Relaxed surfaces of SnHf3O8 (P1)

Miller indices refer to the conventional cell with roughly a = 5.1 Å, b = 5.2 Å, c = 5.3 Å, alpha = 90.0°, beta = 99.5°, gamma = 90.0°. A slab's termination, or an adsorbate's site, needn't be the most stable one. Unless it was free, the lattice is the bulk crystal's, which may come from another functional.

A (11-1) slab (12 Hf, 32 O and 4 Sn atoms), relaxed in r2SCAN with the first 21 atoms held:
48
Lattice="6.9663 0 0 3.4129 6.4865 0 0 0 26.6944" pbc="T T F"
O 8.036 2.738 11.063
O 6.888 5.8 11.199
Hf 3.215 1.665 11.553
Sn 8.522 4.662 11.695
O 3.381 3.656 11.826
O 9.861 6.174 11.776
Hf 4.803 5.19 11.922
Hf 6.528 1.691 12.132
O 1.639 0.729 12.609
O 6.029 3.721 12.688
O 4.598 1.273 13.004
O 8.407 4.372 13.691
O 4.355 5.183 14.158
O 6.761 1.759 14.294
Hf 6.501 4.11 14.649
Sn 1.429 0.62 14.791
O 2.768 2.132 14.872
O 6.667 6.101 14.921
Hf 4.676 1.149 15.018
Hf 2.848 4.136 15.228
O 4.925 3.174 15.704
O 5.18 5.818 7.498
O 4.738 0.328 7.963
O 3.44 3.352 8.133
Hf 3.473 5.673 8.43
O 6.593 3.665 8.472
O 7.089 1.243 8.596
Sn 5.144 2.202 8.589
Hf 6.625 5.742 8.904
Hf 1.508 2.753 8.971
O 8.68 4.769 9.493
O 2.707 1.239 9.61
O 4.693 5.324 9.917
O 5.131 1.968 10.579
O 9.337 6.172 15.745
O 7.852 3.681 16.136
O 1.293 0.383 16.767
O 4.282 1.065 17.181
O 3.089 4.304 17.323
Hf 6.326 0.004 17.848
Sn 4.549 2.972 17.872
Hf 7.954 3.559 18.112
O 5.927 4.464 18.127
Hf 2.572 0.073 18.295
O 6.422 2.057 18.301
O 8.112 5.498 18.731
O 2.597 2.247 18.77
O 4.26 6.343 19.187

A (1-11) slab (12 Hf, 32 O and 4 Sn atoms), relaxed in r2SCAN with the first 20 atoms held:
48
Lattice="7.1311 0 0 3.0258 6.7487 0 0 0 25.8647" pbc="T T F"
O 9.159 4.844 10.686
O 6.002 4.086 10.839
Hf 4.038 4.91 11.279
Hf 2.308 1.413 11.504
Sn 7.412 5.409 11.529
Hf 5.669 1.839 11.587
O 3.844 2.783 11.619
O 7.628 2.065 12.116
O 5.587 6.233 12.426
O 5.533 0.074 12.552
O 7.738 4.515 13.313
O 3.543 4.919 13.345
O 5.623 2.612 13.593
O 2.467 1.854 13.745
Hf 7.633 2.677 14.186
Sn 3.877 3.177 14.436
Hf 8.929 5.93 14.41
O 0.309 0.55 14.526
Hf 5.159 6.356 14.494
O 7.119 6.582 15.022
O 4.807 2.212 7.499
O 7.753 2.746 7.734
O 2.617 0.247 7.824
O 9.477 6.319 8.046
Hf 4.508 0.457 8.419
Sn 0.882 0.856 8.543
Hf 5.873 3.476 8.582
O 7.32 5.045 8.647
Hf 2.016 4.125 8.72
O 4.042 4.287 9.18
O 6.138 1.738 9.627
O 2.026 2.299 9.72
O 4.15 6.74 10.43
O 4.093 0.42 10.496
O 2.033 3.988 15.379
O 5.011 4.6 15.516
O 4.095 2.295 16.229
O 7.037 2.76 16.198
O 2.064 0.327 16.649
O 9.133 6.345 16.668
Hf 4.136 0.41 17.013
Sn 7.406 1.095 17.299
Hf 5.296 3.682 17.328
Hf 8.827 4.074 17.391
O 6.984 5.067 17.727
O 5.525 1.66 18.14
O 3.576 4.347 18.053
O 1.364 2.39 18.366
